Relaxed crystal structures

Cs2Bi2O5 (P1), relaxed in r2SCAN:
{"group": "P1", "cell": {"a": 5.92, "b": 6.432, "c": 6.802, "alpha": 67.19, "beta": 68.76, "gamma": 61.69}, "sites": [["Cs", "1a", 0, 0, 0], ["Cs", "1a", 0.2439, 0.2742, 0.2633], ["Bi", "1a", 0.4244, 0.5222, 0.6087], ["Bi", "1a", 0.767, 0.766, 0.6945], ["O", "1a", 0.0555, 0.4817, 0.8498], ["O", "1a", 0.0962, 0.8602, 0.5037], ["O", "1a", 0.5037, 0.5734, 0.8607], ["O", "1a", 0.5489, 0.0573, 0.8157], ["O", "1a", 0.6956, 0.7508, 0.429]]}

Cs2Bi2O5 (Imma), relaxed in r2SCAN:
{"group": "Imma", "cell": {"a": 6.248, "b": 17.42, "c": 6.284}, "sites": [["Cs", "8h", 0, 0.1193, 0.5043], ["Bi", "4a", 0, 0, 0], ["Bi", "4e", 0, 0.25, 0.0324], ["O", "4c", 0.25, 0.25, 0.25], ["O", "8g", 0.25, 0.002, 0.25], ["O", "8h", 0, 0.1217, 0.9946]]}

Sr2B2O5 (P21/c), relaxed in r2SCAN:
{"group": "P2_1/c", "cell": {"a": 7.768, "b": 5.337, "c": 11.877, "beta": 92.86}, "sites": [["Sr", "4e", 0.1186, 0.0459, 0.368], ["Sr", "4e", 0.376, 0.5883, 0.1604], ["B", "4e", 0.1602, 0.0451, 0.0837], ["B", "4e", 0.34, 0.5695, 0.4046], ["O", "4e", 0.0989, 0.5963, 0.6682], ["O", "4e", 0.1461, 0.2029, 0.5718], ["O", "4e", 0.2521, 0.6044, 0.5055], ["O", "4e", 0.3568, 0.1542, 0.8534], ["O", "4e", 0.3932, 0.7133, 0.8577]]}
